Relaxed structures: amorphous La60Zr40 oxynitride with 10% N

A learned potential made each cell by melting and quenching, and DFT then relaxed it at 0 K.

A cell of the glass, with its volume free (La22N6O54Zr15), relaxed in r2SCAN+rVV10:
97
Lattice="11.3686 0 0 0 11.3686 0 0 0 11.3686" pbc="T T T"
O 5.3 1.925 0.031
O 5.003 4.532 0.154
O 7.326 6.185 0.176
La 0.231 7.968 0.168
La 0.84 0.967 0.275
Zr 7.397 1.949 0.319
O 2.605 8.546 0.332
O 9.374 1.428 0.391
O 2.127 5.521 0.404
O 11.074 10.302 0.877
Zr 3.809 3.005 1.028
O 10.516 6.023 1.343
Zr 0.626 4.564 1.356
O 7.043 0.206 1.461
O 3.178 1.033 1.586
O 7.709 3.486 1.67
La 7.466 7.909 1.804
O 5.242 6.81 1.875
Zr 6.141 4.908 1.972
O 2.037 3.23 2.112
O 4.558 9.932 2.063
Zr 2.8 8.964 2.412
O 0.757 8.181 2.62
La 9.681 2.557 2.741
O 0.353 1.186 2.776
N 4.681 3.758 2.821
O 9.242 8.541 3.328
La 10.939 10.283 3.328
Zr 2.299 1.348 3.382
O 11.328 4.367 3.4
La 6.04 11.119 3.448
O 6.873 5.914 3.656
O 1.995 10.488 3.655
O 9.164 0.59 3.849
La 2.611 5.133 3.803
La 10.652 6.699 3.795
N 3.296 7.56 3.788
O 6.553 8.82 3.88
Zr 5.324 7.221 4.377
O 4.047 0.807 4.484
O 2.274 2.869 4.857
O 6.667 1.471 5.016
O 9.12 3.289 5.009
La 4.929 3.015 5.293
O 4.178 5.443 5.411
O 0.936 6.104 5.615
La 8.21 8.652 5.571
Zr 8.61 1.399 5.66
La 2.106 8.434 5.689
O 4.475 9.4 5.731
O 9.333 6.658 5.798
O 11.083 9.016 5.754
La 0.103 3.592 5.887
N 6.092 7.212 6.32
Zr 4.036 11.286 6.332
O 8.589 10.795 6.443
O 10.606 1.482 6.641
La 7.973 5.026 6.653
O 4.215 1.798 7.254
O 5.775 4.262 7.291
N 2.331 10.672 7.348
Zr 4.55 5.948 7.448
La 10.964 10.643 7.515
O 7.884 1.819 7.611
O 9.97 4.37 7.599
O 3.313 7.74 7.621
O 5.573 10.834 7.582
La 10.9 6.777 7.692
Zr 5.343 8.721 7.672
O 1.062 3.541 8.197
Zr 7.469 11.279 8.236
O 7.354 9.079 8.287
La 2.293 1.58 8.545
O 8.741 6.455 8.729
La 9.905 2.36 8.988
O 3.457 5.123 9.032
N 5.691 6.847 9.007
O 0.595 8.794 8.981
Zr 2.491 9.537 9.124
O 9.307 11.032 9.099
O 0.252 0.891 9.383
La 5.452 3.374 9.411
O 4.428 9.184 9.556
Zr 1.613 4.56 9.833
O 0.199 6.042 9.768
Zr 7.428 7.632 9.787
O 6.984 0.443 10.12
O 7.735 3.312 10.127
O 2.654 11.2 10.237
O 2.742 2.865 10.516
La 9.295 5.22 10.788
La 4.284 6.823 11.044
O 9.277 8.107 11.019
N 11.297 3.543 11.192
O 6.712 9.002 11.251
La 8.873 10.465 11.279
La 4.93 10.813 11.317

A cell of the glass, with its volume free (La22N6O54Zr15), relaxed in r2SCAN+rVV10:
97
Lattice="11.5309 0 0 0 11.5309 0 0 0 11.5309" pbc="T T T"
O 7.778 1.262 0.148
O 8.646 6.852 0.071
Zr 4.409 4.606 0.282
O 10.058 10.586 0.386
La 10.394 1.361 0.556
N 6.361 9.912 0.627
O 9.379 3.781 0.743
O 3.615 2.872 0.858
O 2.58 5.467 1.005
O 4.093 8.443 0.952
La 5.723 1.531 1.113
O 1.065 1.451 1.34
La 10.697 8.602 1.36
O 3.729 11.499 1.431
La 7.001 7.391 1.591
O 5.158 5.722 1.825
O 10.805 6.115 1.841
Zr 4.966 10.02 2.192
La 1.932 3.508 2.54
Zr 8.512 3.557 2.595
La 3.092 7.049 2.705
O 8.847 8.435 2.71
O 9.424 1.632 2.753
O 6.604 2.913 2.857
O 7.58 5.438 3.146
La 1.93 11.352 3.09
O 6.072 0.025 3.151
O 0.371 9.487 3.197
O 3.353 9.354 3.403
O 6.125 8.796 3.532
Zr 5.495 4.683 3.625
O 3.965 3.422 3.741
La 8.08 10.361 3.791
O 1.464 5.462 3.896
La 10.579 6.04 4.106
O 0.824 1.813 4.288
N 9.708 3.781 4.313
O 4.601 6.34 4.366
O 3.595 0.459 4.634
Zr 10.355 1.725 4.632
O 10.131 11.173 4.745
La 5.613 1.629 4.888
La 6.808 7.13 5.249
Zr 11.441 9.664 5.268
O 8.182 1.855 5.453
O 6.393 4.214 5.5
O 11.408 7.686 5.495
La 4.301 9.847 5.478
O 8.217 8.99 5.733
O 1.689 10.339 5.66
Zr 8.379 4.103 5.937
O 8.756 6.073 5.981
La 1.905 5.53 6.278
La 2.164 1.285 6.486
N 6.467 11.354 6.611
O 10.844 1.464 6.779
O 11.176 5.085 6.78
O 4.438 1.825 6.952
N 5.681 8.246 7.051
O 3.991 5.718 7.27
Zr 8.072 1.154 7.369
Zr 7.28 9.592 7.431
O 3.602 10.868 7.379
O 1.993 3.487 7.466
O 11.197 9.702 7.464
La 10.499 7.261 7.613
O 8.688 3.237 7.689
O 1.26 7.127 8.099
La 4.689 3.667 8.224
O 8.769 10.933 8.163
Zr 10.839 0.155 8.35
La 11.207 3.505 8.412
La 1.992 9.611 8.407
Zr 4.998 0.308 8.494
Zr 4.972 6.92 8.464
O 6.554 5.485 8.621
O 6.688 1.696 8.712
O 8.471 8.209 8.726
N 1.212 0.313 8.942
O 6.195 10.246 9.262
O 3.576 8.044 9.481
N 9.859 1.491 9.637
O 9.399 5.29 9.563
O 4.251 1.821 9.696
Zr 7.842 6.657 9.718
O 3.984 5.208 9.966
La 8.003 3.139 10.123
O 3.735 10.723 10.057
La 1.901 6.324 10.244
O 6.073 7.455 10.408
O 0.356 4.48 10.541
La 8.11 10.779 10.645
Zr 4.924 9.213 10.756
La 2.535 1.017 10.959
O 11.435 7.286 10.963
O 6.172 3.682 11.463
Zr 10.414 5.537 11.48

A cell of the glass, with its volume free (La24N6O57Zr15), relaxed in r2SCAN+rVV10:
102
Lattice="11.633 0 0 0 11.633 0 0 0 11.633" pbc="T T T"
La 7.548 1.736 0.261
O 9.915 2.198 0.323
O 6.043 6.173 0.334
O 11.216 10.63 0.274
O 0.328 4.169 0.388
O 0.604 6.863 0.539
O 3.003 8.054 0.459
O 7.987 4.157 0.798
O 3.133 5.168 0.811
Zr 0.879 8.878 0.76
O 6.527 8.956 0.898
Zr 2.183 0.269 1.148
Zr 4.075 3.463 1.538
O 8.521 7.036 1.462
La 8.941 9.767 1.451
Zr 1.341 5.453 1.706
O 7.813 0.043 1.867
N 3.663 1.341 1.996
Zr 7.198 5.483 1.996
La 11.289 2.667 2.11
N 2.019 10.014 2.127
O 11.068 8.762 2.226
O 5.428 4.373 2.648
La 3.979 7.732 2.621
O 0.863 0.751 2.707
O 2.205 3.647 2.803
La 5.453 11.456 2.987
O 11.397 4.973 3.095
O 9.396 2.344 3.257
O 2.121 6.571 3.301
La 10.077 6.913 3.565
O 5.961 6.985 3.648
Zr 0.437 10.378 3.554
O 10.128 10.974 3.641
O 8.233 5.269 3.772
Zr 8.376 0.73 3.857
N 6.547 1.544 3.91
O 4.766 9.393 4.092
La 2.483 1.677 4.253
O 7.504 10.266 4.369
La 1.554 4.866 4.852
O 11.539 8.782 4.867
O 4.227 0.5 5.046
La 5.795 5.065 5.021
La 9.371 3.636 5.127
Zr 6.485 8.575 5.064
O 8.527 7.862 5.236
O 1.409 11.325 5.154
O 8.74 1.296 5.828
O 3.696 3.78 5.793
La 9.536 9.88 5.778
N 0.281 2.943 5.895
O 10.923 5.724 5.952
La 5.903 1.83 6.143
La 3.521 10.178 6.082
O 7.28 3.883 6.238
O 3.365 7.793 6.383
O 6.333 6.763 6.533
La 0.816 7.688 6.7
N 5.818 9.418 6.88
O 1.721 5.411 7.207
La 0.797 0.835 7.278
La 8.622 6.35 7.287
Zr 11.611 4.196 7.535
O 1.072 9.786 7.506
O 10.183 8.03 7.631
O 9.604 4.2 7.822
Zr 4.849 7.751 7.826
O 9.243 10.852 7.812
Zr 3.339 4.166 7.854
O 3.015 0.072 8.068
O 6.517 0.814 8.131
La 8.75 1.789 8.211
O 1.748 2.833 8.255
O 4.965 3.083 8.298
O 4.344 5.829 8.616
La 7.134 10.396 8.855
N 3.481 8.666 9.172
Zr 2.118 10.165 9.249
O 0.296 11.47 9.338
O 11.016 2.415 9.372
La 10.483 9.5 9.362
O 0.291 5.018 9.52
La 4.478 1.255 9.68
O 6.201 8.227 9.66
O 8.102 6.063 9.834
O 7.795 3.074 9.899
O 2.998 4.072 10.052
La 5.99 4.606 10.087
O 8.975 0.301 10.27
Zr 1.18 3.326 10.314
La 2.407 6.641 10.312
O 0.913 8.737 10.27
La 9.659 4.422 10.648
O 5.91 11.474 10.687
Zr 10.845 0.75 10.844
O 8.788 9 10.819
O 2.942 11.138 10.945
Zr 7.423 7.535 11.208
La 4.719 9.461 11.222
O 1.101 1.638 11.586
O 5.226 2.879 11.567

A cell of the glass, with its volume free (La22N6O54Zr15), relaxed in r2SCAN+rVV10:
97
Lattice="11.4583 0 0 0 11.4583 0 0 0 11.4583" pbc="T T T"
O 4.486 7.761 0.026
O 8.367 7.739 0.372
La 0.757 8.361 0.362
O 10.859 2.715 0.473
O 1.761 3.96 0.508
O 2.499 10.246 0.479
La 8.474 10.166 0.613
O 6.661 2.614 0.716
O 8.373 4.936 0.657
La 4.89 10.777 0.853
Zr 11.319 0.568 1.081
O 10.616 6.542 1.105
Zr 6.297 4.511 1.238
O 9.307 0.786 1.321
O 2.311 6.912 1.377
O 6.344 6.748 1.687
O 4.336 4.973 1.869
La 2.895 2.278 1.999
La 11.384 4.506 1.978
Zr 4.213 7.142 2.048
O 11.323 9.948 2.108
O 6.781 11.02 2.179
La 8.553 6.701 2.642
N 1.029 0.935 2.728
O 4.818 9.051 2.666
N 8.553 9.025 2.812
La 7.951 1.873 2.93
O 3.904 0.369 3.039
La 2.169 10.291 3.071
O 6.987 4.204 3.16
O 9.945 3.227 3.314
O 1.678 3.811 3.593
Zr 6.672 9.43 3.556
Zr 10.213 9.835 3.809
O 0.256 6.269 3.921
O 3.226 7.274 3.868
O 9.545 0.179 4.318
Zr 2.178 5.609 4.378
La 11.414 2.053 4.546
O 6.627 7.535 4.679
N 0.657 9.343 4.838
O 6.864 1.755 5.015
O 9.561 8.253 5.114
La 5.969 3.945 5.255
O 6.513 10.327 5.285
O 3.956 5.266 5.481
La 4.653 0.421 5.629
O 4.165 2.535 5.63
Zr 11.379 7.453 5.568
La 4.545 7.551 5.807
O 1.725 0.599 6.132
La 8.253 0.342 6.344
O 1.6 6.19 6.255
O 9.753 2.056 6.528
O 3.404 9.493 6.617
O 0.547 3.3 6.709
La 8.055 7.512 6.746
Zr 1.416 10.115 6.659
O 7.349 5.214 6.821
O 10.109 6.276 6.903
La 2.842 3.674 7.163
O 10.941 11.103 7.241
O 0.347 8.443 7.413
Zr 0.285 1.501 7.635
La 9.445 4.033 7.58
O 6.052 0.579 7.681
O 8.144 9.699 7.95
O 5.313 7.128 8.097
O 4.917 3.843 8.262
La 0.58 6.312 8.528
Zr 6.308 5.224 8.718
N 1.955 1.832 8.884
O 1.765 10.272 8.914
La 10.388 9.747 8.961
O 7.602 3.569 9.093
Zr 6.638 10.609 9.061
O 10.633 2.187 9.198
La 3.689 8.733 9.207
O 1.921 4.546 9.287
O 7.85 6.592 9.464
La 5.604 2.092 9.749
O 4.494 10.929 9.689
O 10.559 4.778 9.832
O 2.093 7.36 9.965
O 10.708 7.664 10.02
Zr 2.547 0.285 10.148
N 7.551 0.428 10.196
Zr 0.801 3.072 10.316
N 5.698 5.287 10.734
O 6.459 9.295 10.665
Zr 9.466 6.23 10.842
La 8.816 2.513 10.911
La 3.233 5.495 11.007
Zr 6.496 7.282 11.101
O 10.797 10.537 11.068
O 1.378 1.337 11.417
O 4.024 1.404 11.399

A cell of the glass, with its volume free (La22N6O54Zr15), relaxed in r2SCAN+rVV10:
97
Lattice="11.4936 0 0 0 11.4936 0 0 0 11.4936" pbc="T T T"
La 5.149 0.216 0.044
La 6.998 3.186 0.052
Zr 6.286 8.549 0.154
La 9.656 9.904 0.292
O 1.28 5.184 0.647
O 9.144 3.32 0.908
O 8.075 7.992 1.079
La 9.112 5.771 1.236
O 6.767 5.029 1.353
O 3.207 3.731 1.599
O 3.533 11.437 1.748
O 6.259 1.577 1.76
O 0.471 2.392 1.862
O 5.371 7.663 1.927
N 2.134 8.641 1.861
N 6.2 10.066 1.933
La 1.185 11.452 1.861
O 9.089 0.278 2.022
O 11.006 9.797 2.026
Zr 4.027 9.428 2.096
La 4.71 5.512 2.186
Zr 1.264 4.241 2.422
Zr 7.229 0.047 2.904
O 10.736 4.715 2.93
La 4.176 1.975 3.084
La 9.869 2.425 3.107
Zr 7.212 8.237 3.075
O 8.302 6.471 3.51
O 1.504 6.06 3.605
Zr 1.743 8.028 3.799
N 8.18 9.795 3.849
Zr 10.159 10.311 3.826
O 11.268 0.523 3.904
O 3.704 8.878 4.035
O 2.371 3.344 4.191
O 2.985 0.471 4.367
O 5.778 0.38 4.525
O 8.241 1.372 4.51
O 5.671 3.421 4.499
O 0.005 8.832 4.487
O 4.616 5.96 4.816
O 6.441 7.886 4.981
La 11.008 5.51 5.2
La 6.975 5.509 5.259
O 10.833 3.173 5.387
La 1.271 1.564 5.459
Zr 6.565 2.01 5.658
Zr 4.403 7.888 5.766
O 2.21 8.108 5.944
O 9.847 10.568 5.885
Zr 4.156 11.405 5.998
La 3.481 4.236 6.164
La 7.502 9.778 6.192
O 7.832 3.412 6.462
O 1.417 5.365 6.603
La 9.653 1.417 6.672
N 5.083 9.695 6.695
N 4.792 1.804 6.8
La 0.365 9.73 6.782
O 2.416 11.111 6.966
O 7.523 0.528 7.263
O 1.869 2.625 7.356
O 9.937 5.339 7.414
O 7.271 5.982 7.513
O 11.48 0.481 7.643
N 4.004 6.946 7.6
O 11.348 7.703 7.648
Zr 1.93 7.028 7.828
La 0.404 4.08 8.333
Zr 8.371 4.309 8.316
O 8.435 9.478 8.376
O 9.768 2.86 8.813
O 3.818 3.946 8.829
Zr 4.984 2.236 8.878
La 9.399 7.342 8.893
La 4.251 9.313 8.93
La 1.75 0.751 9.067
O 6.524 3.66 9.111
La 5.407 5.817 9.163
O 2.049 8.649 9.151
Zr 7.839 11.285 9.231
O 4.074 0.292 9.328
O 1.662 5.768 9.465
O 6.081 7.89 9.804
O 6.587 1.258 9.931
O 8.574 5.361 10.123
O 9.414 0.262 10.218
O 1.269 2.868 10.227
O 7.095 10.23 10.807
Zr 2.894 4.097 10.931
O 10.579 7.799 10.95
O 4.365 2.569 10.96
La 10.668 2.071 11.079
O 0.5 0.095 11.22
O 4.085 5.695 11.278
La 1.394 7.462 11.278
O 4.362 9.352 11.418

A cell of the glass, with its volume free (La22N6O54Zr15), relaxed in r2SCAN+rVV10:
97
Lattice="11.2813 0 0 0 11.2813 0 0 0 11.2813" pbc="T T T"
O 2.692 5.007 0.382
N 4.505 7.342 0.397
Zr 11.141 1.443 0.613
La 8.155 3.555 0.574
O 6.659 1.757 0.711
O 10.574 3.384 0.655
Zr 9.965 6.837 0.717
O 6.898 8.485 0.672
La 8.631 10.002 0.67
O 0.535 10.693 0.714
La 2.88 0.25 1.116
La 4.505 3.534 1.058
La 2.275 7.151 1.298
O 4.597 10.189 1.608
O 8.24 5.97 1.742
N 0.153 6.138 1.955
O 9.827 8.413 2.14
La 5.961 7.195 2.41
O 0.183 1.556 2.587
La 6.281 0.306 2.695
O 6.217 4.429 2.803
O 4.594 2.024 2.923
O 8.981 3.346 3.044
La 0.093 4.009 2.953
O 1.373 8.564 2.989
La 11.248 10.483 3.14
O 3.742 6.941 3.218
O 8.7 11.026 3.177
O 2.357 11.12 3.363
O 2.508 4.028 3.594
O 6.096 9.26 3.613
Zr 11.082 7.323 3.667
Zr 8.15 5.111 3.766
La 3.471 9.254 4.219
O 9.955 5.722 4.32
Zr 5.69 3.175 4.393
Zr 3.096 5.621 4.631
La 2.219 1.72 4.688
O 7.144 6.793 4.669
La 9.177 1.826 4.828
N 6.737 1.331 4.91
O 1.27 6.663 4.945
O 10.419 8.892 4.903
La 7.993 9.231 4.864
O 0.17 3.12 5.136
O 0.107 0.286 5.311
O 7.512 3.958 5.34
N 4.857 4.894 5.438
O 4.323 2.338 5.76
O 4.277 10.808 5.824
O 3.985 7.432 6.029
Zr 5.836 6.7 6.316
O 1.825 9.071 6.309
Zr 5.581 0.888 6.628
O 2.33 5.113 6.631
O 6.388 8.731 6.621
Zr 11.229 10.019 6.584
O 2.135 2.49 6.977
Zr 1.429 7.055 7.008
O 9.232 10.371 6.971
O 9.589 2.894 7.059
Zr 0.394 3.63 7.061
Zr 3.984 3.867 7.172
La 3.891 9.373 7.725
La 7.58 4.034 7.846
O 11.12 8.173 7.807
O 0.068 5.521 7.937
O 7.164 0.495 7.998
O 5.552 2.663 7.992
O 5.441 5.473 7.962
O 8.032 6.665 7.987
O 0.542 10.98 8.373
O 4.559 0.218 8.472
La 7.546 9.473 8.478
La 9.605 1.127 8.589
O 2.5 7.553 8.627
O 0.23 2.681 8.888
Zr 9.853 6.784 8.863
La 2.508 1.488 9.079
O 3.031 3.949 9.054
O 5.486 8.3 9.238
O 7.829 2.57 9.593
La 3.93 6.023 9.755
Zr 6.125 1.293 9.88
La 0.736 9.237 9.973
N 9.357 8.414 10.255
La 0.74 4.475 10.442
N 9.289 5.497 10.37
La 7.04 6.636 10.43
O 3.055 9.916 10.509
O 6.618 10.657 10.454
O 0.455 6.997 10.665
O 4.298 1.682 10.789
O 9.552 0.689 10.899
O 6.044 4.678 10.958
Zr 4.991 9.22 11.096
O 1.625 2.04 11.227
